Relaxed structures from a DFT study of the As vacancy at the Ga core of the 30° Shockley partial in GaAs (F-43m)

They can include metastable forms and reference structures, such as a clean host or a free molecule. Learned potentials proposed many of the starting structures, and made any amorphous part.

The defect in the dipole's cell (As287Ga288, charge -1), relaxed in r2SCAN:
575
Lattice="21.4436 -19.6645 0.9696 20.3312 19.6645 -0.8532 0 0 16.0337" pbc="T T T"
As 12.49 9.397 -0.355
Ga 14.815 10.226 -0.252
Ga 28.732 10.232 -0.278
As 17.198 6.131 -0.183
Ga 26.465 6.946 -0.187
As 19.489 9.399 -0.167
As 26.433 9.394 -0.2
Ga 21.808 10.212 -0.156
As 14.833 12.704 -0.238
Ga 17.167 13.517 -0.164
As 21.927 2.855 -0.061
Ga 17.264 3.676 -0.113
Ga 24.229 3.675 -0.079
As 24.16 6.127 -0.14
Ga 19.518 6.943 -0.147
As 21.805 12.666 -0.128
Ga 24.12 13.484 -0.148
As 24.138 15.935 -0.074
As 17.201 15.98 -0.103
Ga 15.217 0.402 0.046
Ga 19.541 16.796 -0.048
As 12.969 -0.463 0.127
Ga 22.059 0.402 0.054
Ga 12.991 -2.924 0.274
Ga 26.862 -2.856 0.256
As 29.286 -6.947 0.416
As 31.621 -3.605 0.426
Ga 10.739 -6.298 0.456
Ga 31.607 -6.086 0.513
As 10.758 -3.895 0.467
As 8.399 -7.003 0.602
Ga 6.112 -2.898 0.738
Ga 33.936 -2.755 0.861
As 6.146 -0.434 0.937
As 41.072 -0.401 1.042
Ga 3.902 0.425 0.977
Ga 38.755 0.432 1.049
As 34.101 -0.32 1.226
As 4.22 2.873 1.218
Ga 6.596 3.651 1.317
As 6.64 6.12 1.394
Ga 34.472 3.778 1.514
As 34.522 6.213 1.545
Ga 8.984 6.91 1.571
Ga 11.321 10.24 1.623
As 11.432 2.791 1.698
As 32.184 2.997 1.717
As 13.691 6.121 1.725
Ga 29.915 6.999 1.69
As 29.9 9.434 1.702
As 9.582 -0.635 1.831
Ga 13.746 3.657 1.805
As 27.63 6.133 1.808
Ga 16.013 6.947 1.8
As 15.993 9.412 1.767
As 22.967 9.394 1.846
Ga 18.319 10.225 1.826
Ga 25.279 10.211 1.813
As 18.322 12.686 1.845
As 25.27 12.659 1.839
As 18.451 2.859 1.914
As 25.394 2.857 1.933
Ga 20.758 3.674 1.931
Ga 27.689 3.678 1.877
As 20.69 6.128 1.867
Ga 23.002 6.942 1.865
Ga 20.648 13.498 1.878
As 20.679 15.954 1.946
Ga 23.001 16.78 1.945
As 30.021 -0.413 2.024
Ga 25.544 0.406 2.038
As 16.339 -0.419 2.081
As 23.243 -0.416 2.067
Ga 11.785 0.368 2.082
Ga 18.621 0.409 2.061
As 18.697 -16.783 2.193
Ga 21.023 -15.958 2.17
As 21.052 -3.681 2.196
Ga 16.429 -2.872 2.202
Ga 23.362 -2.868 2.204
As 21.099 -13.502 2.251
Ga 16.496 -12.653 2.313
Ga 23.425 -12.688 2.27
As 16.505 -10.207 2.334
As 23.448 -10.23 2.296
Ga 18.815 -9.397 2.291
As 25.764 -6.966 2.32
As 18.795 -6.946 2.273
Ga 14.174 -6.161 2.334
Ga 21.106 -6.133 2.262
As 14.144 -3.713 2.28
As 28.044 -3.687 2.304
Ga 25.775 -9.425 2.351
Ga 28.085 -6.143 2.393
Ga 9.584 -3.029 2.429
Ga 30.356 -2.824 2.351
Ga 32.148 0.646 2.402
As 30.446 -10.272 2.493
Ga 11.892 -9.457 2.451
As 11.891 -7.034 2.455
As 32.784 -6.944 2.542
Ga 7.247 -6.187 2.629
Ga 35.116 -6.139 2.735
As 7.257 -3.749 2.693
As 35.172 -3.678 2.801
Ga 37.525 -2.872 2.903
As 2.734 -0.419 2.94
Ga 7.485 0.343 2.904
Ga 0.458 0.425 2.977
As 37.748 -0.421 3.106
Ga 35.481 0.398 3.18
As 7.81 2.787 3.308
As 35.606 2.875 3.459
Ga 10.187 3.56 3.642
As 10.165 6.055 3.601
Ga 33.379 7.014 3.573
As 12.492 9.398 3.65
Ga 31.084 3.857 3.731
As 31.056 6.269 3.704
Ga 12.49 6.918 3.703
Ga 28.745 10.226 3.732
As 14.949 2.851 3.847
As 17.197 6.133 3.821
Ga 26.476 6.95 3.82
As 19.488 9.403 3.834
As 26.439 9.399 3.808
Ga 14.82 10.217 3.763
Ga 21.807 10.218 3.849
As 14.841 12.684 3.776
As 28.847 2.865 3.879
Ga 17.261 3.676 3.894
Ga 24.234 3.672 3.935
As 24.17 6.126 3.87
Ga 19.516 6.946 3.859
As 21.807 12.673 3.871
Ga 17.172 13.494 3.86
Ga 24.124 13.495 3.853
As 24.155 15.946 3.916
As 17.222 15.952 3.936
As 21.932 2.856 3.951
Ga 19.554 16.78 3.975
As 12.868 -0.438 4.135
As 19.787 -0.41 4.082
As 26.636 -0.422 4.1
Ga 15.141 0.4 4.05
Ga 22.086 0.405 4.071
Ga 28.912 0.389 4.051
As 22.165 -16.784 4.165
Ga 24.51 -15.963 4.194
Ga 17.567 -15.949 4.221
As 17.585 -3.681 4.218
As 24.534 -3.693 4.235
Ga 19.885 -2.862 4.192
As 17.639 -13.493 4.297
As 24.582 -13.505 4.275
Ga 19.951 -12.677 4.265
As 19.968 -10.221 4.293
Ga 22.285 -9.41 4.297
As 15.332 -6.952 4.339
As 22.268 -6.955 4.277
Ga 17.635 -6.131 4.279
Ga 24.587 -6.146 4.307
Ga 12.96 -2.893 4.264
Ga 26.847 -2.868 4.274
Ga 26.925 -12.715 4.36
As 13.05 -10.221 4.447
As 26.951 -10.244 4.367
Ga 15.351 -9.396 4.351
As 29.293 -6.946 4.418
Ga 10.718 -6.201 4.446
As 10.698 -3.775 4.45
As 31.651 -3.591 4.412
Ga 29.283 -9.423 4.471
Ga 31.618 -6.076 4.506
As 8.404 -6.997 4.609
Ga 6.136 -2.87 4.729
Ga 34.029 -2.845 4.819
As 6.244 -0.421 4.898
Ga 3.97 0.405 4.927
Ga 32.245 0.66 4.88
As 41.132 -0.42 5.111
As 34.375 -0.428 5.215
Ga 38.86 0.428 5.158
As 4.234 2.86 5.211
Ga 6.62 3.609 5.315
As 6.651 6.093 5.392
Ga 34.509 3.77 5.487
As 34.539 6.206 5.549
Ga 8.989 6.902 5.57
Ga 11.322 10.238 5.626
As 9.427 -0.578 5.679
As 11.421 2.777 5.714
As 32.236 2.975 5.676
As 13.688 6.116 5.732
Ga 29.919 7 5.746
As 29.9 9.439 5.733
Ga 13.727 3.65 5.814
As 27.629 6.142 5.826
Ga 16.012 6.936 5.81
As 16 9.397 5.777
Ga 18.325 10.211 5.837
Ga 25.277 10.216 5.819
As 25.269 12.665 5.842
As 18.445 2.862 5.924
Ga 20.755 3.675 5.941
Ga 27.687 3.688 5.869
As 20.688 6.13 5.873
Ga 23 6.943 5.87
As 22.966 9.397 5.851
As 18.339 12.669 5.858
Ga 20.662 13.49 5.888
Ga 23.03 16.78 5.948
As 30.264 -0.345 6.012
As 25.395 2.857 5.953
As 20.707 15.945 5.958
As 16.306 -0.412 6.078
As 23.23 -0.416 6.111
Ga 11.602 0.324 6.108
Ga 18.599 0.41 6.064
Ga 25.527 0.406 6.108
As 18.708 -16.778 6.208
Ga 21.03 -15.953 6.183
As 21.048 -3.68 6.213
Ga 16.405 -2.863 6.209
Ga 23.358 -2.868 6.221
As 21.104 -13.497 6.261
Ga 16.508 -12.652 6.318
Ga 23.429 -12.682 6.279
As 16.508 -10.206 6.347
As 23.454 -10.224 6.304
Ga 18.817 -9.395 6.303
As 25.778 -6.955 6.324
As 18.792 -6.944 6.288
Ga 14.159 -6.137 6.341
Ga 21.103 -6.133 6.275
As 14.114 -3.689 6.282
As 28.077 -3.664 6.305
Ga 30.395 -2.782 6.327
Ga 25.782 -9.417 6.355
As 11.866 -6.985 6.449
Ga 28.102 -6.127 6.391
Ga 9.536 -2.862 6.45
As 30.448 -10.278 6.497
Ga 11.88 -9.419 6.459
As 32.783 -6.945 6.545
Ga 7.244 -6.168 6.63
Ga 35.122 -6.163 6.746
As 7.252 -3.736 6.697
As 35.182 -3.702 6.827
Ga 37.526 -2.877 6.921
As 2.824 -0.421 6.933
Ga 7.594 0.317 6.988
Ga 0.555 0.423 6.993
As 37.714 -0.417 7.165
Ga 35.442 0.472 7.228
As 7.803 2.789 7.338
As 35.603 2.919 7.484
Ga 10.169 3.571 7.639
As 10.165 6.063 7.609
Ga 33.378 7.006 7.574
Ga 31.119 3.687 7.746
As 31.093 6.152 7.717
Ga 12.489 6.918 7.708
As 12.494 9.396 7.655
Ga 28.733 10.253 7.739
As 17.195 6.132 7.833
Ga 26.467 6.952 7.832
As 19.49 9.4 7.849
As 26.435 9.403 7.815
Ga 14.827 10.196 7.772
As 14.859 12.66 7.775
As 14.938 2.851 7.854
As 28.837 2.884 7.89
Ga 17.25 3.674 7.904
Ga 24.231 3.677 7.946
As 24.161 6.13 7.88
Ga 19.514 6.943 7.869
Ga 21.808 10.216 7.859
As 21.811 12.671 7.886
Ga 17.189 13.48 7.867
Ga 24.127 13.496 7.862
As 17.245 15.939 7.937
As 24.158 15.946 7.933
Ga 29.1 0.452 8.029
As 21.927 2.857 7.962
Ga 19.584 16.773 7.985
As 12.83 -0.424 8.134
As 19.749 -0.409 8.098
As 26.781 -0.404 8.1
Ga 15.105 0.398 8.054
Ga 22.054 0.404 8.094
As 22.189 -16.782 8.169
Ga 24.531 -15.965 8.19
Ga 17.584 -15.945 8.238
As 17.564 -3.676 8.228
As 24.553 -3.681 8.24
Ga 19.868 -2.861 8.202
As 17.647 -13.491 8.307
As 24.591 -13.506 8.278
Ga 19.96 -12.675 8.275
As 19.976 -10.22 8.301
Ga 22.292 -9.406 8.304
As 15.314 -6.945 8.347
As 22.279 -6.95 8.283
Ga 17.62 -6.127 8.289
Ga 24.598 -6.138 8.31
Ga 12.932 -2.871 8.277
Ga 26.871 -2.856 8.272
Ga 26.934 -12.717 8.351
As 26.955 -10.245 8.368
Ga 15.341 -9.393 8.358
As 29.293 -6.947 8.423
As 10.664 -3.731 8.446
As 31.637 -3.593 8.414
As 13.035 -10.212 8.453
Ga 29.285 -9.427 8.473
Ga 10.702 -6.155 8.451
Ga 31.615 -6.082 8.509
As 8.396 -6.977 8.613
Ga 6.138 -2.873 8.738
Ga 33.998 -2.84 8.805
As 6.247 -0.417 8.928
Ga 3.982 0.412 8.953
As 41.206 -0.428 9.119
Ga 38.937 0.42 9.143
As 34.151 -0.38 9.171
As 4.234 2.868 9.223
Ga 6.609 3.645 9.31
As 6.645 6.117 9.401
Ga 34.488 3.769 9.536
As 34.539 6.204 9.557
Ga 8.988 6.906 9.576
Ga 11.323 10.226 9.634
As 11.413 2.788 9.717
As 13.686 6.119 9.742
Ga 29.923 6.999 9.711
As 29.898 9.442 9.718
As 9.423 -0.553 9.797
As 32.235 2.915 9.782
Ga 13.72 3.653 9.82
As 27.634 6.142 9.829
Ga 16.01 6.937 9.823
As 15.998 9.401 9.796
Ga 25.275 10.216 9.827
As 18.434 2.859 9.932
Ga 20.745 3.672 9.949
Ga 27.695 3.686 9.908
As 20.682 6.126 9.884
Ga 22.995 6.943 9.881
As 22.964 9.395 9.862
Ga 18.325 10.213 9.85
As 18.339 12.673 9.879
As 25.267 12.663 9.852
Ga 20.665 13.492 9.902
As 25.402 2.858 9.956
As 20.713 15.948 9.983
Ga 23.04 16.783 9.965
As 16.248 -0.409 10.104
As 23.271 -0.411 10.096
As 30.209 -0.368 10.126
Ga 11.601 0.341 10.128
Ga 18.553 0.406 10.081
Ga 25.586 0.408 10.086
As 18.734 -16.785 10.216
Ga 21.055 -15.957 10.191
As 21.057 -3.678 10.212
Ga 16.385 -2.859 10.222
Ga 23.37 -2.864 10.223
As 21.113 -13.501 10.268
Ga 16.512 -12.655 10.325
Ga 23.438 -12.686 10.284
As 16.51 -10.208 10.347
As 23.456 -10.228 10.311
Ga 18.82 -9.395 10.307
As 25.774 -6.959 10.331
As 18.798 -6.944 10.288
Ga 21.109 -6.13 10.278
As 14.088 -3.678 10.295
As 28.062 -3.676 10.316
Ga 30.372 -2.807 10.334
Ga 25.783 -9.421 10.358
Ga 14.144 -6.126 10.353
Ga 28.096 -6.137 10.396
As 30.446 -10.276 10.506
Ga 11.866 -9.383 10.463
As 32.781 -6.955 10.549
As 11.838 -6.938 10.468
Ga 9.523 -2.848 10.469
Ga 7.241 -6.175 10.639
Ga 35.131 -6.213 10.738
As 7.254 -3.744 10.704
Ga 32.397 0.595 10.686
As 35.203 -3.726 10.776
Ga 35.674 0.541 10.822
Ga 37.563 -2.917 10.929
As 2.844 -0.416 10.974
Ga 0.553 0.42 11.048
Ga 7.557 0.375 10.965
As 37.8 -0.461 11.165
As 7.778 2.826 11.34
As 35.62 2.892 11.509
Ga 10.153 3.574 11.634
As 10.162 6.065 11.622
Ga 33.374 7.029 11.563
Ga 31.104 3.83 11.744
As 31.067 6.249 11.719
Ga 12.488 6.915 11.719
As 12.491 9.396 11.669
Ga 28.742 10.236 11.742
As 17.19 6.125 11.845
Ga 26.47 6.957 11.835
As 26.436 9.406 11.822
Ga 14.82 10.21 11.789
As 14.841 12.685 11.806
As 14.926 2.845 11.864
As 28.861 2.871 11.906
Ga 17.246 3.666 11.916
Ga 24.228 3.675 11.948
As 24.165 6.129 11.883
Ga 19.51 6.939 11.88
As 19.489 9.396 11.859
Ga 21.808 10.214 11.869
As 21.815 12.67 11.898
Ga 17.178 13.489 11.885
Ga 24.133 13.493 11.874
As 21.927 2.857 11.963
As 24.17 15.947 11.95
As 17.228 15.95 11.977
Ga 19.566 16.783 11.998
As 19.771 -0.412 12.075
As 26.738 -0.403 12.136
Ga 15.051 0.395 12.103
Ga 22.071 0.405 12.07
Ga 29.051 0.404 12.133
As 22.188 -16.783 12.191
Ga 17.608 -15.956 12.247
Ga 24.529 -15.967 12.202
As 17.576 -3.68 12.22
As 24.555 -3.683 12.248
Ga 19.878 -2.863 12.2
As 12.741 -0.432 12.203
As 17.648 -13.497 12.312
As 24.588 -13.507 12.292
Ga 19.964 -12.679 12.281
As 19.975 -10.222 12.307
Ga 22.293 -9.407 12.311
As 22.279 -6.951 12.29
As 15.325 -6.947 12.338
Ga 17.63 -6.13 12.287
Ga 24.599 -6.139 12.321
Ga 12.926 -2.875 12.311
Ga 26.871 -2.853 12.293
Ga 26.926 -12.707 12.361
As 13.043 -10.203 12.432
As 26.946 -10.241 12.379
Ga 15.35 -9.391 12.356
As 29.269 -6.963 12.435
As 31.55 -3.648 12.439
Ga 29.278 -9.439 12.485
Ga 31.597 -6.152 12.528
Ga 10.676 -6.119 12.495
As 10.627 -3.661 12.507
As 8.39 -6.988 12.623
Ga 33.927 -3.292 12.768
Ga 6.162 -2.901 12.751
As 6.336 -0.439 12.933
Ga 4.043 0.412 12.986
As 41.114 -0.416 13.137
As 4.241 2.872 13.236
Ga 38.82 0.437 13.253
Ga 32.837 0.56 13.275
Ga 6.598 3.676 13.319
As 6.642 6.137 13.412
As 34.544 6.252 13.541
Ga 34.48 3.835 13.58
Ga 8.988 6.913 13.588
Ga 11.324 10.23 13.649
As 11.379 2.773 13.737
As 32.243 2.951 13.695
Ga 29.911 7.011 13.743
As 29.897 9.444 13.737
Ga 13.715 3.632 13.834
As 13.675 6.103 13.755
As 27.624 6.146 13.835
Ga 16.004 6.928 13.832
As 15.994 9.394 13.802
Ga 25.275 10.206 13.838
As 18.446 2.858 13.937
Ga 27.68 3.694 13.884
As 20.687 6.126 13.891
Ga 22.998 6.94 13.886
As 22.964 9.392 13.871
Ga 18.322 10.209 13.858
As 18.336 12.669 13.883
As 25.261 12.653 13.868
Ga 20.661 13.491 13.907
As 25.389 2.858 13.958
Ga 20.754 3.672 13.955
As 20.703 15.947 13.984
Ga 23.027 16.78 13.971
As 16.319 -0.421 14.072
As 23.224 -0.418 14.098
As 30.466 -0.312 14.078
Ga 18.606 0.407 14.063
Ga 25.516 0.405 14.09
As 18.718 -16.772 14.246
Ga 21.044 -15.951 14.208
As 21.053 -3.681 14.218
Ga 16.415 -2.872 14.22
Ga 23.362 -2.869 14.228
As 21.107 -13.496 14.281
Ga 23.433 -12.681 14.296
Ga 16.522 -12.64 14.329
As 23.456 -10.222 14.321
Ga 18.823 -9.392 14.313
As 18.798 -6.943 14.293
As 25.782 -6.948 14.343
Ga 21.108 -6.133 14.285
As 14.126 -3.708 14.286
As 28.089 -3.652 14.327
Ga 11.617 0.359 14.273
As 16.513 -10.198 14.351
Ga 25.784 -9.413 14.373
As 11.871 -6.999 14.439
Ga 14.166 -6.154 14.352
Ga 28.108 -6.12 14.42
Ga 30.402 -2.749 14.411
As 30.446 -10.271 14.519
Ga 11.881 -9.431 14.453
As 32.772 -6.951 14.575
Ga 9.533 -3.001 14.633
Ga 7.238 -6.203 14.655
As 7.229 -3.769 14.742
Ga 35.098 -6.131 14.756
As 35.127 -3.609 14.859
Ga 37.496 -2.789 14.911
As 2.822 -0.418 14.953
Ga 0.541 0.419 15.013
Ga 7.337 0.406 15.031
Ga 34.894 0.537 15.036
As 37.382 -0.329 15.094
As 9.521 -0.621 15.306
As 7.755 2.836 15.343
As 35.572 2.91 15.518
As 10.154 6.066 15.633
Ga 33.377 7.005 15.585
Ga 10.152 3.577 15.666
Ga 31.096 3.732 15.73
As 31.079 6.181 15.709
Ga 12.486 6.916 15.731
As 14.953 2.845 15.871
As 28.828 2.876 15.887
Ga 29.05 0.428 15.97
As 19.764 -0.414 16.093
As 26.734 -0.407 16.075
As 22.186 -16.786 16.196
Ga 24.524 -15.963 16.214
As 17.582 -3.686 16.232
Ga 19.882 -2.865 16.21
Ga 17.553 -15.94 16.257
As 17.632 -13.485 16.324
As 24.587 -13.505 16.299
Ga 19.95 -12.675 16.292
As 19.97 -10.219 16.316
Ga 22.289 -9.407 16.321
As 22.275 -6.951 16.299
Ga 17.632 -6.136 16.298
Ga 24.595 -6.141 16.33
As 24.546 -3.685 16.254
Ga 26.925 -12.707 16.38
As 13.041 -10.223 16.448
As 26.949 -10.239 16.393
Ga 15.348 -9.405 16.369
As 15.329 -6.959 16.352
Ga 29.28 -9.425 16.497
